Relaxed structures from a DFT study of Cl at the coincidence interface of Mo(110) with Si-terminated 3C-SiC(111)

They can include metastable forms and reference structures, such as a clean host or a free molecule. Learned potentials proposed many of the starting structures, and made any amorphous part.

A periodic cell (C40ClMo69Si40), relaxed in r2SCAN with the first 32 atoms held:
150
Lattice="-2.7286 7.7175 0 -10.9142 0 0 0.1092 -0.5503 23.1472" pbc="T T T"
Si -10.949 0.038 20.033
Si -5.492 0.038 20.033
Si -10.917 6.227 20.016
Si -5.46 6.227 20.016
Si -8.182 1.572 20.094
Si -2.725 1.572 20.094
Si -10.912 3.148 20.081
Si -5.455 3.148 20.081
Si -8.202 4.701 20.083
Si -2.745 4.701 20.083
C -7.278 0.025 20.551
C -1.821 0.025 20.551
C -10.006 4.699 20.576
C -4.549 4.699 20.576
C -12.711 6.24 20.667
C -7.254 6.24 20.667
C -10.028 1.592 20.796
C -4.571 1.592 20.796
C -7.26 3.145 20.77
C -1.803 3.145 20.77
Mo -10.318 -0.107 22.623
Mo -4.861 -0.107 22.623
Mo -8.581 2.448 22.64
Mo -3.124 2.448 22.64
Mo -12.339 5.031 22.587
Mo -6.882 5.031 22.587
Mo -7.63 -0.115 22.688
Mo -2.173 -0.115 22.688
Mo -11.343 2.441 22.689
Mo -5.886 2.441 22.689
Mo -9.587 5.02 22.696
Mo -4.13 5.02 22.696
Mo -9.613 1.702 1.73
Mo -6.878 1.721 1.691
Mo -4.16 1.704 1.721
Mo -1.421 1.721 1.686
Mo -10.559 4.271 1.677
Mo -7.826 4.29 1.714
Mo -5.102 4.27 1.677
Mo -2.373 4.293 1.72
Mo -11.47 6.841 1.718
Mo -6.007 6.841 1.724
Mo -8.713 6.859 1.732
Mo -3.251 6.863 1.728
Mo -10.567 0.419 3.939
Mo -5.097 0.411 3.928
Mo -11.467 2.99 3.934
Mo -8.731 2.987 3.919
Mo -6.009 2.989 3.927
Mo -3.266 2.991 3.913
Mo -12.36 5.563 3.931
Mo -9.635 5.569 3.949
Mo -6.906 5.552 3.932
Mo -7.815 0.417 3.975
Mo -2.376 0.415 3.96
Mo -4.191 5.566 3.967
Mo -4.213 1.705 6.102
Mo -10.542 4.255 6.145
Mo -5.063 4.28 6.128
Mo -9.673 1.697 6.153
Mo -6.919 1.691 6.15
Mo -1.484 1.714 6.167
Mo -7.828 4.231 6.156
Mo -2.383 4.27 6.177
Mo -11.485 6.835 6.153
Mo -8.736 6.819 6.16
Mo -6.027 6.84 6.181
Mo -3.279 6.856 6.154
Mo -5.21 0.296 8.416
Mo -10.663 0.409 8.435
Mo -8.006 0.367 8.388
Mo -2.512 0.501 8.402
Mo -8.782 2.94 8.414
Mo -11.404 2.972 8.404
Mo -3.369 3.058 8.444
Mo -6.806 5.326 8.403
Mo -12.299 5.446 8.406
Mo -9.556 5.565 8.402
Mo -4.111 5.716 8.428
Cl -5.717 2.584 8.845
Mo -9.923 1.629 10.627
Mo -7.251 3.194 10.586
Mo -1.893 3.185 10.601
Mo -10.161 4.591 10.61
Mo -4.625 4.742 10.643
Mo -12.833 6.306 10.637
Mo -7.385 6.309 10.578
Mo -7.121 -0.123 10.654
Mo -1.634 -0.027 10.653
Mo -4.519 1.614 10.703
Si -8.184 1.591 12.498
Si -2.731 1.597 12.526
Si -10.956 3.13 12.521
Si -5.489 3.164 12.521
Si -8.235 4.697 12.482
Si -2.77 4.699 12.518
Si -10.95 6.22 12.524
Si -5.49 6.241 12.522
Si -10.915 0.064 12.558
Si -5.474 0.051 12.553
C -7.291 0.05 13.15
C -10.005 1.605 13.137
C -4.561 1.606 13.128
C -7.297 3.148 13.114
C -1.841 3.147 13.139
C -10.032 4.675 13.137
C -7.294 6.227 13.145
C -1.827 0.061 13.156
C -4.571 4.693 13.157
C -12.749 6.229 13.166
Si -7.294 0.052 15.037
Si -1.833 0.055 15.044
Si -10.016 1.601 15.034
Si -4.564 1.602 15.028
Si -7.299 3.143 15.022
Si -1.839 3.142 15.037
Si -10.022 4.682 15.031
Si -4.564 4.689 15.041
Si -12.744 6.224 15.049
Si -7.29 6.223 15.038
C -9.102 0.061 15.637
C -3.648 0.06 15.63
C -6.381 1.599 15.633
C -0.92 1.599 15.642
C -9.106 3.143 15.641
C -3.651 3.142 15.643
C -11.831 4.675 15.638
C -6.378 4.676 15.633
C -9.101 6.224 15.637
C -3.642 6.228 15.647
Si -9.1 0.055 17.539
Si -3.645 0.054 17.535
Si -6.383 1.598 17.549
Si -11.831 4.676 17.541
Si -6.377 4.677 17.538
Si -9.105 6.219 17.545
Si -3.647 6.22 17.55
Si -0.924 1.598 17.553
Si -9.107 3.143 17.556
Si -3.652 3.142 17.557
C -10.904 0.056 18.143
C -5.448 0.056 18.139
C -10.924 6.222 18.112
C -5.469 6.222 18.11
C -8.202 1.608 18.171
C -2.745 1.607 18.171
C -10.924 3.127 18.168
C -5.469 3.127 18.167
C -8.175 4.677 18.16
C -2.718 4.676 18.161

A slab (C40ClMo70Si40, net moment 2 μB), relaxed in r2SCAN with the first 32 atoms held:
151
Lattice="-2.7286 7.7175 0 -10.9142 0 0 0 0 34.14" pbc="T T F"
Si -5.492 0.038 13.994
Si -0.035 0.038 13.994
Si -10.912 3.148 14.042
Si -5.455 3.148 14.042
Si -8.202 4.701 14.045
Si -2.745 4.701 14.045
Si -10.917 6.227 13.978
Si -5.46 6.227 13.978
Si -8.182 1.572 14.055
Si -2.725 1.572 14.055
C -7.278 0.025 14.513
C -1.821 0.025 14.513
C -10.006 4.699 14.537
C -4.549 4.699 14.537
C -12.711 6.24 14.628
C -7.254 6.24 14.628
C -7.26 3.145 14.731
C -1.803 3.145 14.731
C -10.028 1.592 14.758
C -4.571 1.592 14.758
Mo -12.339 5.031 16.548
Mo -6.882 5.031 16.548
Mo -11.343 2.441 16.65
Mo -8.581 2.448 16.601
Mo -5.886 2.441 16.65
Mo -3.124 2.448 16.601
Mo -13.046 7.61 16.584
Mo -10.358 7.602 16.65
Mo -7.589 7.61 16.584
Mo -4.901 7.602 16.65
Mo -9.587 5.02 16.657
Mo -4.13 5.02 16.657
Si -5.511 0.048 6.502
Si -0.054 0.048 6.502
Si -8.242 1.587 6.505
Si -2.785 1.587 6.505
Si -10.969 3.136 6.501
Si -5.512 3.136 6.501
Si -8.239 4.677 6.5
Si -2.781 4.677 6.5
Si -10.966 6.224 6.502
Si -5.509 6.224 6.502
C -7.318 0.047 7.098
C -1.861 0.047 7.098
C -10.051 1.594 7.099
C -4.594 1.594 7.099
C -7.324 3.131 7.096
C -1.867 3.131 7.096
C -10.049 4.68 7.095
C -4.592 4.68 7.095
C -12.776 6.221 7.094
C -7.318 6.221 7.094
Si -7.311 0.047 8.998
Si -1.854 0.047 8.998
Si -10.044 1.594 9.001
Si -4.587 1.594 9.001
Si -7.317 3.132 8.998
Si -1.86 3.132 8.998
Si -10.041 4.679 8.997
Si -4.584 4.679 8.997
Si -12.766 6.221 8.996
Si -7.309 6.221 8.996
C -9.122 0.054 9.605
C -3.665 0.054 9.605
C -6.401 1.59 9.619
C -0.944 1.59 9.619
C -9.128 3.137 9.62
C -3.671 3.137 9.62
C -11.852 4.671 9.606
C -6.395 4.671 9.606
C -9.117 6.221 9.611
C -3.66 6.221 9.611
Si -9.112 0.05 11.498
Si -3.655 0.05 11.498
Si -6.395 1.593 11.516
Si -0.937 1.593 11.516
Si -9.121 3.14 11.52
Si -3.664 3.14 11.52
Si -11.844 4.674 11.501
Si -6.387 4.675 11.5
Si -9.115 6.217 11.507
Si -3.658 6.217 11.507
C -10.913 0.052 12.111
C -5.456 0.053 12.111
C -8.213 1.604 12.143
C -2.756 1.604 12.143
C -10.937 3.124 12.139
C -5.48 3.124 12.139
C -8.185 4.675 12.132
C -2.728 4.674 12.132
C -10.934 6.219 12.082
C -5.477 6.219 12.082
Mo -9.499 1.159 18.832
Mo -6.762 1.178 18.795
Mo -4.041 1.158 18.833
Mo -1.304 1.175 18.794
Mo -10.444 3.724 18.786
Mo -7.709 3.743 18.819
Mo -4.986 3.726 18.781
Mo -2.249 3.744 18.823
Mo -11.348 6.298 18.824
Mo -8.593 6.313 18.836
Mo -5.894 6.297 18.827
Mo -3.133 6.312 18.839
Mo -11.336 2.448 21.039
Mo -8.608 2.449 21.035
Mo -5.875 2.447 21.035
Mo -3.149 2.448 21.017
Mo -12.234 5.014 21.046
Mo -6.782 5.023 21.026
Mo -13.151 7.592 21.028
Mo -7.705 7.598 21.038
Mo -9.516 5.033 21.052
Mo -4.054 5.027 21.051
Mo -10.429 7.582 21.059
Mo -4.966 7.593 21.06
Mo -5.887 6.311 23.249
Mo -6.787 1.145 23.268
Mo -4.063 1.15 23.28
Mo -9.522 1.162 23.277
Mo -1.327 1.162 23.256
Mo -7.699 3.733 23.266
Mo -4.964 3.73 23.254
Mo -2.226 3.738 23.275
Mo -10.427 3.753 23.277
Mo -11.337 6.317 23.287
Mo -8.609 6.299 23.284
Mo -3.142 6.303 23.261
Mo -8.584 2.471 25.433
Mo -4.075 5.002 25.447
Mo -11.313 2.443 25.525
Mo -5.898 2.44 25.482
Mo -3.14 2.436 25.513
Mo -12.262 5.034 25.548
Mo -9.529 5.032 25.519
Mo -6.798 5.031 25.493
Mo -13.141 7.586 25.524
Mo -10.433 7.592 25.526
Mo -7.7 7.586 25.541
Mo -4.95 7.58 25.505
Mo -4.005 1.178 27.576
Mo -6.859 1.302 27.574
Mo -10.375 3.595 27.555
Mo -7.619 3.679 27.601
Mo -2.315 3.735 27.583
Mo -5.004 3.775 27.609
Mo -5.777 6.283 27.612
Mo -9.551 1.229 27.657
Mo -1.373 1.172 27.675
Mo -3.26 6.277 27.684
Cl -10.781 0.133 29.544

A slab (C40ClMo70Si40, net moment 1 μB), relaxed in r2SCAN with the first 32 atoms held:
151
Lattice="-2.7286 7.7175 0 -10.9142 0 0 0 0 34.14" pbc="T T F"
Si -5.492 0.038 13.994
Si -0.035 0.038 13.994
Si -10.912 3.148 14.042
Si -5.455 3.148 14.042
Si -8.202 4.701 14.045
Si -2.745 4.701 14.045
Si -10.917 6.227 13.978
Si -5.46 6.227 13.978
Si -8.182 1.572 14.055
Si -2.725 1.572 14.055
C -7.278 0.025 14.513
C -1.821 0.025 14.513
C -10.006 4.699 14.537
C -4.549 4.699 14.537
C -12.711 6.24 14.628
C -7.254 6.24 14.628
C -7.26 3.145 14.731
C -1.803 3.145 14.731
C -10.028 1.592 14.758
C -4.571 1.592 14.758
Mo -12.339 5.031 16.548
Mo -6.882 5.031 16.548
Mo -11.343 2.441 16.65
Mo -8.581 2.448 16.601
Mo -5.886 2.441 16.65
Mo -3.124 2.448 16.601
Mo -13.046 7.61 16.584
Mo -10.358 7.602 16.65
Mo -7.589 7.61 16.584
Mo -4.901 7.602 16.65
Mo -9.587 5.02 16.657
Mo -4.13 5.02 16.657
Cl -10.986 3.134 4.432
Si -0.052 0.046 6.501
Si -5.509 0.051 6.502
Si -8.244 1.586 6.504
Si -2.782 1.59 6.503
Si -10.969 3.135 6.505
Si -5.512 3.137 6.499
Si -8.237 4.68 6.5
Si -2.783 4.678 6.502
Si -10.964 6.224 6.502
Si -5.51 6.224 6.499
C -7.317 0.047 7.101
C -1.86 0.048 7.094
C -10.06 1.603 7.098
C -4.592 1.596 7.099
C -7.325 3.131 7.092
C -1.852 3.134 7.096
C -10.054 4.667 7.093
C -4.593 4.68 7.098
C -12.773 6.22 7.093
C -7.319 6.223 7.097
Si -7.31 0.048 8.999
Si -1.853 0.048 8.997
Si -10.045 1.594 9.001
Si -4.586 1.595 9
Si -7.318 3.132 8.997
Si -1.86 3.134 8.999
Si -10.04 4.678 8.997
Si -4.584 4.679 8.998
Si -12.765 6.22 8.996
Si -7.308 6.222 8.997
C -9.123 0.055 9.603
C -3.664 0.054 9.605
C -6.4 1.591 9.619
C -0.945 1.591 9.621
C -9.128 3.137 9.621
C -3.669 3.138 9.618
C -11.852 4.672 9.609
C -6.396 4.671 9.606
C -9.118 6.219 9.609
C -3.66 6.222 9.61
Si -9.112 0.051 11.497
Si -3.654 0.05 11.497
Si -6.394 1.594 11.516
Si -0.938 1.593 11.517
Si -9.12 3.14 11.52
Si -3.663 3.14 11.519
Si -11.844 4.675 11.502
Si -6.387 4.675 11.5
Si -9.115 6.217 11.506
Si -3.658 6.217 11.507
C -10.913 0.053 12.111
C -5.456 0.052 12.11
C -8.213 1.604 12.143
C -2.756 1.604 12.144
C -10.936 3.124 12.14
C -5.479 3.124 12.138
C -8.185 4.675 12.132
C -2.728 4.675 12.132
C -10.934 6.22 12.082
C -5.477 6.219 12.082
Mo -9.496 1.161 18.832
Mo -6.761 1.179 18.795
Mo -4.041 1.16 18.834
Mo -1.302 1.177 18.792
Mo -10.441 3.725 18.786
Mo -7.706 3.746 18.821
Mo -4.986 3.727 18.783
Mo -2.249 3.746 18.821
Mo -11.346 6.299 18.824
Mo -8.592 6.313 18.837
Mo -5.893 6.3 18.827
Mo -3.131 6.313 18.839
Mo -11.334 2.453 21.037
Mo -8.604 2.452 21.036
Mo -5.872 2.452 21.038
Mo -3.147 2.452 21.014
Mo -12.229 5.017 21.046
Mo -6.782 5.024 21.03
Mo -13.149 7.595 21.026
Mo -7.702 7.602 21.042
Mo -9.512 5.037 21.053
Mo -4.053 5.03 21.052
Mo -10.423 7.586 21.06
Mo -4.967 7.594 21.059
Mo -9.514 1.167 23.275
Mo -6.785 1.151 23.275
Mo -4.065 1.158 23.276
Mo -1.327 1.169 23.25
Mo -7.693 3.738 23.273
Mo -4.963 3.735 23.255
Mo -2.228 3.748 23.274
Mo -10.419 3.753 23.279
Mo -11.331 6.321 23.285
Mo -8.603 6.301 23.287
Mo -5.882 6.314 23.254
Mo -3.138 6.308 23.256
Mo -5.89 2.448 25.495
Mo -11.315 2.46 25.495
Mo -8.602 2.453 25.471
Mo -3.145 2.453 25.511
Mo -12.245 5.038 25.541
Mo -9.523 5.031 25.523
Mo -6.796 5.031 25.505
Mo -4.064 5.03 25.479
Mo -13.138 7.593 25.504
Mo -10.412 7.594 25.524
Mo -7.69 7.587 25.54
Mo -4.956 7.594 25.48
Mo -1.292 1.125 27.63
Mo -9.601 1.23 27.611
Mo -3.999 1.188 27.569
Mo -6.817 1.298 27.571
Mo -10.391 3.608 27.568
Mo -7.602 3.675 27.613
Mo -2.291 3.72 27.568
Mo -5.001 3.781 27.63
Mo -5.763 6.293 27.633
Mo -3.256 6.332 27.634

A slab (C40ClMo70Si40, net moment 2 μB), relaxed in r2SCAN with the first 32 atoms held:
151
Lattice="-2.7286 7.7175 0 -10.9142 0 0 0 0 34.14" pbc="T T F"
Si -5.492 0.038 13.994
Si -0.035 0.038 13.994
Si -10.912 3.148 14.042
Si -5.455 3.148 14.042
Si -8.202 4.701 14.045
Si -2.745 4.701 14.045
Si -10.917 6.227 13.978
Si -5.46 6.227 13.978
Si -8.182 1.572 14.055
Si -2.725 1.572 14.055
C -7.278 0.025 14.513
C -1.821 0.025 14.513
C -10.006 4.699 14.537
C -4.549 4.699 14.537
C -12.711 6.24 14.628
C -7.254 6.24 14.628
C -7.26 3.145 14.731
C -1.803 3.145 14.731
C -10.028 1.592 14.758
C -4.571 1.592 14.758
Mo -12.339 5.031 16.548
Mo -6.882 5.031 16.548
Mo -11.343 2.441 16.65
Mo -8.581 2.448 16.601
Mo -5.886 2.441 16.65
Mo -3.124 2.448 16.601
Mo -13.046 7.61 16.584
Mo -10.358 7.602 16.65
Mo -7.589 7.61 16.584
Mo -4.901 7.602 16.65
Mo -9.587 5.02 16.657
Mo -4.13 5.02 16.657
Si -5.511 0.049 6.502
Si -0.054 0.049 6.502
Si -8.242 1.587 6.505
Si -2.785 1.587 6.505
Si -10.969 3.136 6.501
Si -5.512 3.136 6.501
Si -8.239 4.677 6.5
Si -2.781 4.677 6.5
Si -10.966 6.224 6.502
Si -5.509 6.224 6.502
C -7.318 0.047 7.098
C -1.861 0.047 7.098
C -10.051 1.594 7.099
C -4.594 1.594 7.099
C -7.324 3.131 7.096
C -1.867 3.131 7.096
C -10.049 4.68 7.095
C -4.592 4.68 7.095
C -12.776 6.221 7.094
C -7.318 6.221 7.094
Si -7.311 0.047 8.998
Si -1.854 0.047 8.998
Si -10.044 1.594 9.001
Si -4.587 1.594 9.001
Si -7.317 3.132 8.998
Si -1.86 3.132 8.998
Si -10.041 4.679 8.997
Si -4.584 4.679 8.997
Si -12.766 6.221 8.996
Si -7.309 6.221 8.996
C -9.122 0.054 9.605
C -3.665 0.054 9.605
C -6.401 1.59 9.619
C -0.944 1.59 9.619
C -9.128 3.138 9.62
C -3.671 3.137 9.62
C -11.852 4.671 9.606
C -6.395 4.671 9.606
C -9.117 6.221 9.611
C -3.66 6.221 9.611
Si -3.655 0.05 11.498
Si -9.112 0.05 11.498
Si -6.394 1.593 11.516
Si -0.937 1.593 11.516
Si -9.121 3.14 11.52
Si -3.664 3.14 11.52
Si -11.844 4.675 11.501
Si -6.387 4.675 11.5
Si -9.115 6.217 11.507
Si -3.658 6.217 11.507
C -10.913 0.053 12.111
C -5.456 0.053 12.111
C -8.213 1.605 12.143
C -2.756 1.604 12.143
C -10.937 3.124 12.139
C -5.48 3.124 12.139
C -8.185 4.675 12.132
C -2.728 4.674 12.132
C -10.934 6.219 12.082
C -5.477 6.219 12.082
Mo -9.495 1.161 18.833
Mo -6.761 1.18 18.796
Mo -4.041 1.161 18.836
Mo -1.303 1.178 18.792
Mo -10.44 3.726 18.787
Mo -7.705 3.747 18.822
Mo -4.986 3.727 18.783
Mo -2.249 3.746 18.821
Mo -11.346 6.299 18.822
Mo -8.591 6.314 18.837
Mo -5.892 6.301 18.828
Mo -3.131 6.314 18.839
Mo -11.332 2.454 21.034
Mo -8.601 2.451 21.038
Mo -5.87 2.451 21.041
Mo -3.148 2.452 21.017
Mo -12.23 5.018 21.042
Mo -6.78 5.023 21.032
Mo -13.149 7.597 21.024
Mo -7.703 7.604 21.045
Mo -9.51 5.038 21.052
Mo -4.053 5.03 21.052
Mo -10.42 7.588 21.062
Mo -4.968 7.595 21.062
Mo -6.782 1.149 23.291
Mo -9.514 1.164 23.27
Mo -4.069 1.158 23.29
Mo -1.327 1.169 23.25
Mo -7.692 3.737 23.27
Mo -4.965 3.731 23.262
Mo -2.228 3.746 23.27
Mo -10.421 3.756 23.272
Mo -11.331 6.323 23.278
Mo -8.602 6.301 23.287
Mo -5.884 6.317 23.258
Mo -3.137 6.302 23.252
Mo -5.884 2.45 25.528
Mo -11.317 2.455 25.484
Mo -8.612 2.458 25.454
Mo -3.148 2.457 25.525
Mo -12.248 5.031 25.537
Mo -9.525 5.037 25.51
Mo -6.789 5.034 25.497
Mo -4.066 5.038 25.472
Mo -13.13 7.588 25.498
Mo -10.42 7.591 25.528
Mo -4.951 7.588 25.469
Mo -7.686 7.597 25.578
Mo -3.891 1.11 27.625
Mo -1.303 1.13 27.618
Mo -9.55 1.229 27.599
Mo -6.904 1.359 27.621
Mo -10.403 3.614 27.558
Mo -7.691 3.741 27.58
Mo -2.285 3.724 27.557
Mo -3.24 6.322 27.622
Mo -5.034 3.786 27.675
Mo -5.738 6.257 27.66
Cl -5.281 1.835 29.548

A slab (C40ClMo69Si40, net moment 2 μB), relaxed in r2SCAN with the first 32 atoms held:
150
Lattice="-2.7286 7.7175 0 -10.9142 0 0 0 0 34.14" pbc="T T F"
Si -5.492 0.038 13.994
Si -0.035 0.038 13.994
Si -10.912 3.148 14.042
Si -5.455 3.148 14.042
Si -8.202 4.701 14.045
Si -2.745 4.701 14.045
Si -10.917 6.227 13.978
Si -5.46 6.227 13.978
Si -8.182 1.572 14.055
Si -2.725 1.572 14.055
C -7.278 0.025 14.513
C -1.821 0.025 14.513
C -10.006 4.699 14.537
C -4.549 4.699 14.537
C -12.711 6.24 14.628
C -7.254 6.24 14.628
C -7.26 3.145 14.731
C -1.803 3.145 14.731
C -10.028 1.592 14.758
C -4.571 1.592 14.758
Mo -12.339 5.031 16.548
Mo -6.882 5.031 16.548
Mo -11.343 2.441 16.65
Mo -8.581 2.448 16.601
Mo -5.886 2.441 16.65
Mo -3.124 2.448 16.601
Mo -13.046 7.61 16.584
Mo -10.358 7.602 16.65
Mo -7.589 7.61 16.584
Mo -4.901 7.602 16.65
Mo -9.587 5.02 16.657
Mo -4.13 5.02 16.657
Si -5.511 0.048 6.502
Si -0.054 0.048 6.502
Si -8.242 1.587 6.505
Si -2.785 1.587 6.505
Si -10.969 3.136 6.501
Si -5.512 3.136 6.501
Si -8.239 4.677 6.5
Si -2.782 4.677 6.5
Si -10.966 6.224 6.502
Si -5.509 6.224 6.502
C -7.318 0.047 7.099
C -1.861 0.047 7.099
C -10.051 1.594 7.099
C -4.594 1.594 7.099
C -7.324 3.131 7.096
C -1.867 3.131 7.096
C -10.049 4.68 7.095
C -4.592 4.68 7.095
C -12.776 6.221 7.094
C -7.318 6.221 7.094
Si -7.311 0.047 8.998
Si -1.854 0.047 8.999
Si -10.044 1.594 9.001
Si -4.587 1.594 9.001
Si -7.317 3.132 8.998
Si -1.86 3.132 8.998
Si -10.041 4.679 8.997
Si -4.584 4.679 8.997
Si -12.766 6.221 8.996
Si -7.309 6.221 8.996
C -9.122 0.054 9.605
C -3.665 0.054 9.605
C -6.401 1.59 9.619
C -0.944 1.59 9.619
C -9.128 3.137 9.62
C -3.671 3.137 9.62
C -11.852 4.671 9.606
C -6.395 4.671 9.606
C -9.117 6.221 9.611
C -3.66 6.221 9.612
Si -9.112 0.05 11.498
Si -3.655 0.05 11.498
Si -6.395 1.593 11.516
Si -0.937 1.593 11.516
Si -9.121 3.14 11.52
Si -3.664 3.14 11.52
Si -11.844 4.674 11.501
Si -6.387 4.675 11.5
Si -9.115 6.217 11.507
Si -3.658 6.217 11.507
C -10.913 0.052 12.111
C -5.456 0.053 12.111
C -8.213 1.604 12.144
C -2.756 1.604 12.143
C -10.937 3.124 12.139
C -5.48 3.124 12.139
C -8.185 4.675 12.132
C -2.728 4.674 12.132
C -10.934 6.219 12.082
C -5.477 6.219 12.082
Mo -9.498 1.16 18.832
Mo -6.762 1.179 18.798
Mo -4.04 1.158 18.833
Mo -1.303 1.176 18.794
Mo -10.441 3.726 18.784
Mo -7.707 3.745 18.821
Mo -4.984 3.726 18.78
Mo -2.249 3.745 18.824
Mo -11.349 6.299 18.821
Mo -8.592 6.315 18.837
Mo -5.893 6.296 18.825
Mo -3.133 6.311 18.841
Mo -11.336 2.45 21.041
Mo -5.871 2.445 21.033
Mo -3.145 2.449 21.017
Mo -8.609 2.453 21.037
Mo -12.226 5.013 21.048
Mo -9.515 5.038 21.049
Mo -6.779 5.021 21.019
Mo -13.151 7.594 21.026
Mo -7.698 7.595 21.042
Mo -4.058 5.031 21.055
Mo -10.428 7.585 21.057
Mo -4.963 7.597 21.065
Mo -6.783 1.143 23.26
Mo -9.515 1.166 23.268
Mo -4.058 1.157 23.28
Mo -1.324 1.166 23.269
Mo -10.433 3.742 23.291
Mo -7.692 3.742 23.26
Mo -4.959 3.736 23.257
Mo -2.224 3.739 23.271
Mo -11.338 6.318 23.288
Mo -8.608 6.296 23.272
Mo -5.88 6.328 23.268
Mo -3.133 6.305 23.254
Mo -8.583 2.47 25.425
Mo -4.065 5.006 25.424
Mo -11.308 2.444 25.536
Mo -5.89 2.45 25.469
Mo -3.123 2.417 25.519
Mo -12.269 5.034 25.54
Mo -9.53 5.026 25.518
Mo -6.796 5.044 25.496
Mo -13.151 7.6 25.517
Mo -10.432 7.595 25.51
Mo -4.927 7.577 25.505
Mo -7.709 7.603 25.561
Mo -4.054 1.134 27.519
Mo -6.847 1.298 27.542
Mo -10.345 3.604 27.524
Mo -9.528 1.234 27.639
Mo -7.607 3.664 27.591
Mo -4.991 3.764 27.59
Mo -2.355 3.863 27.572
Mo -5.774 6.277 27.551
Mo -3.18 6.239 27.674
Cl -13.118 7.594 29.468

A slab (C40ClMo70Si40, net moment 8.8 μB), relaxed in r2SCAN with the first 32 atoms held:
151
Lattice="-2.7286 7.7175 0 -10.9142 0 0 0 0 34.14" pbc="T T F"
Si -5.492 0.038 13.994
Si -0.035 0.038 13.994
Si -10.912 3.148 14.042
Si -5.455 3.148 14.042
Si -8.202 4.701 14.045
Si -2.745 4.701 14.045
Si -10.917 6.227 13.978
Si -5.46 6.227 13.978
Si -8.182 1.572 14.055
Si -2.725 1.572 14.055
C -7.278 0.025 14.513
C -1.821 0.025 14.513
C -10.006 4.699 14.537
C -4.549 4.699 14.537
C -12.711 6.24 14.628
C -7.254 6.24 14.628
C -7.26 3.145 14.731
C -1.803 3.145 14.731
C -10.028 1.592 14.758
C -4.571 1.592 14.758
Mo -12.339 5.031 16.548
Mo -6.882 5.031 16.548
Mo -11.343 2.441 16.65
Mo -8.581 2.448 16.601
Mo -5.886 2.441 16.65
Mo -3.124 2.448 16.601
Mo -13.046 7.61 16.584
Mo -10.358 7.602 16.65
Mo -7.589 7.61 16.584
Mo -4.901 7.602 16.65
Mo -9.587 5.02 16.657
Mo -4.13 5.02 16.657
Cl -10.983 3.137 4.429
Si -5.508 0.049 6.499
Si -0.053 0.047 6.498
Si -8.238 1.59 6.498
Si -2.785 1.59 6.498
Si -10.969 3.135 6.501
Si -5.511 3.135 6.498
Si -8.237 4.678 6.497
Si -2.782 4.679 6.498
Si -10.965 6.224 6.498
Si -5.509 6.22 6.497
C -7.319 0.047 7.1
C -1.864 0.046 7.096
C -10.058 1.604 7.093
C -4.594 1.594 7.102
C -7.322 3.133 7.098
C -1.853 3.133 7.092
C -10.055 4.667 7.091
C -4.591 4.677 7.098
C -12.776 6.223 7.096
C -7.32 6.221 7.097
Si -7.311 0.047 8.999
Si -1.855 0.047 8.998
Si -10.045 1.594 8.998
Si -4.588 1.594 9.002
Si -7.317 3.133 9
Si -1.86 3.133 8.997
Si -10.041 4.678 8.996
Si -4.584 4.678 8.999
Si -12.767 6.221 8.998
Si -7.309 6.221 8.998
C -9.123 0.055 9.602
C -3.665 0.053 9.605
C -6.401 1.59 9.619
C -0.944 1.59 9.618
C -9.128 3.137 9.62
C -3.669 3.137 9.617
C -11.852 4.672 9.606
C -6.395 4.672 9.607
C -9.119 6.219 9.608
C -3.661 6.221 9.61
Si -3.654 0.05 11.498
Si -9.112 0.051 11.497
Si -6.394 1.593 11.516
Si -0.937 1.593 11.516
Si -9.121 3.14 11.52
Si -3.663 3.14 11.519
Si -11.844 4.675 11.501
Si -6.387 4.675 11.501
Si -9.115 6.216 11.506
Si -3.658 6.217 11.507
C -10.913 0.053 12.11
C -5.457 0.052 12.11
C -8.213 1.605 12.143
C -2.756 1.604 12.142
C -10.937 3.124 12.138
C -5.479 3.124 12.138
C -8.185 4.675 12.131
C -2.728 4.674 12.13
C -10.934 6.22 12.08
C -5.477 6.219 12.081
Mo -9.497 1.158 18.832
Mo -6.761 1.177 18.795
Mo -4.041 1.157 18.834
Mo -1.302 1.175 18.792
Mo -10.442 3.723 18.786
Mo -7.707 3.744 18.821
Mo -4.986 3.725 18.783
Mo -2.249 3.743 18.822
Mo -11.347 6.297 18.824
Mo -8.592 6.311 18.837
Mo -5.893 6.297 18.826
Mo -3.132 6.31 18.839
Mo -11.334 2.447 21.038
Mo -8.604 2.447 21.036
Mo -5.872 2.447 21.038
Mo -3.147 2.447 21.014
Mo -12.23 5.012 21.046
Mo -6.783 5.018 21.03
Mo -13.15 7.59 21.026
Mo -7.703 7.597 21.042
Mo -9.513 5.032 21.053
Mo -4.053 5.024 21.052
Mo -10.423 7.581 21.06
Mo -4.968 7.588 21.059
Mo -6.786 1.144 23.275
Mo -9.515 1.16 23.275
Mo -4.065 1.15 23.276
Mo -1.328 1.161 23.25
Mo -10.42 3.746 23.28
Mo -7.694 3.73 23.273
Mo -4.964 3.727 23.255
Mo -2.229 3.74 23.275
Mo -11.332 6.313 23.285
Mo -8.604 6.293 23.287
Mo -5.883 6.306 23.254
Mo -3.139 6.3 23.256
Mo -11.316 2.45 25.496
Mo -8.603 2.443 25.471
Mo -5.892 2.438 25.495
Mo -3.146 2.443 25.511
Mo -12.246 5.028 25.542
Mo -9.524 5.021 25.524
Mo -6.797 5.022 25.505
Mo -4.065 5.02 25.479
Mo -13.14 7.583 25.504
Mo -10.413 7.584 25.524
Mo -7.692 7.577 25.541
Mo -4.958 7.584 25.48
Mo -1.293 1.114 27.631
Mo -9.602 1.219 27.611
Mo -4 1.176 27.569
Mo -6.819 1.288 27.572
Mo -10.39 3.597 27.569
Mo -7.605 3.665 27.613
Mo -2.293 3.709 27.569
Mo -5.003 3.77 27.63
Mo -5.765 6.281 27.634
Mo -3.258 6.322 27.635
